Relaxed surfaces of PbSe (Fm-3m)

Miller indices refer to the conventional cell with roughly a = 6.1 Å. A slab's termination, or an adsorbate's site, needn't be the most stable one. Unless it was free, the lattice is the bulk crystal's, which may come from another functional.

A (100) slab (5 Pb and 5 Se atoms), relaxed in r2SCAN:
10
Lattice="4.3679 0 0 0 4.3679 0 0 0 26.7742" pbc="T T F"
Pb 0 0 7.341
Se 2.184 2.184 7.289
Se 0 0 10.242
Pb 2.184 2.184 10.222
Pb 0 0 13.387
Se 2.184 2.184 13.387
Se 0 0 16.532
Pb 2.184 2.184 16.552
Pb 0 0 19.433
Se 2.184 2.184 19.485

A (110) slab (14 Pb and 14 Se atoms), relaxed in r2SCAN:
28
Lattice="6.1771 0 0 0 8.7357 0 0 0 29.7075" pbc="T T F"
Se 3.089 8.733 7.336
Pb 0 0.008 7.455
Pb 3.089 6.703 9.343
Pb 3.089 2.01 9.352
Se 0 2.082 9.355
Se 0 6.624 9.362
Se 3.089 8.715 11.444
Pb 0 8.708 11.496
Pb 0 4.428 11.59
Se 3.089 4.386 11.688
Se 0 6.495 13.708
Se 0 2.227 13.772
Pb 3.089 2.254 13.776
Pb 3.089 6.449 13.782
Pb 0 0.103 15.925
Pb 0 4.298 15.932
Se 3.089 4.325 15.936
Se 3.089 0.057 16
Se 0 2.166 18.02
Pb 3.089 2.124 18.117
Pb 3.089 6.58 18.211
Se 0 6.572 18.263
Se 3.089 8.663 20.345
Pb 0 4.541 20.355
Se 3.089 4.47 20.353
Pb 0 8.585 20.364
Pb 3.089 6.544 22.253
Se 0 6.555 22.371

A (210) slab (11 Pb and 11 Se atoms), relaxed in r2SCAN:
22
Lattice="6.1771 0 0 -3.0885 6.9062 0 0 0 28.2324" pbc="T T F"
Se 0 6.901 7.335
Pb 0 0.064 7.417
Pb 3.089 2.524 8.63
Se 0 2.641 8.568
Pb 0 5.516 9.833
Se 3.089 5.606 9.913
Pb 0 1.398 11.316
Se 3.089 1.378 11.303
Se 0 4.14 12.824
Pb 3.089 4.16 12.805
Se 0 0 14.116
Pb 3.089 0 14.116
Pb 0 2.746 15.428
Se 3.089 2.766 15.409
Se 0 5.528 16.93
Pb 3.089 5.508 16.916
Se 0 1.3 18.32
Pb 3.089 1.39 18.399
Pb 0 4.383 19.603
Se 3.089 4.265 19.665
Pb 3.089 6.842 20.815
Se 3.089 0.005 20.897

A (311) slab (16 Pb and 16 Se atoms), relaxed in r2SCAN:
32
Lattice="7.5654 0 0 2.5218 8.3638 0 0 0 29.3197" pbc="T T F"
Pb 2.746 8.337 7.492
Se 2.466 1.461 8.221
Se 3.765 5.821 8.191
Pb 5.003 3.159 9.209
Pb 6.109 7.27 9.162
Se 6.339 0.444 9.913
Se 7.509 4.535 10.027
Pb 1.241 1.983 10.825
Pb 2.452 6.059 10.853
Se 3.826 3.443 11.777
Se 5.059 7.579 11.863
Pb 6.373 4.952 12.736
Pb 5.07 0.725 12.876
Se 8.854 6.486 13.722
Se 7.566 2.256 13.817
Pb 3.771 7.968 14.603
Pb 2.534 3.818 14.717
Se 3.782 1.166 15.503
Se 5.016 5.299 15.598
Pb 6.278 2.696 16.444
Pb 7.497 6.833 16.583
Se 8.811 4.206 17.457
Se 10.043 8.342 17.543
Pb 2.541 1.439 18.495
Pb 3.853 5.726 18.467
Se 6.361 7.251 19.293
Se 5.009 2.978 19.407
Pb 6.345 0.263 20.11
Pb 7.761 4.515 20.158
Se 1.316 1.961 21.099
Se 2.539 5.964 21.129
Pb 3.558 3.448 21.828
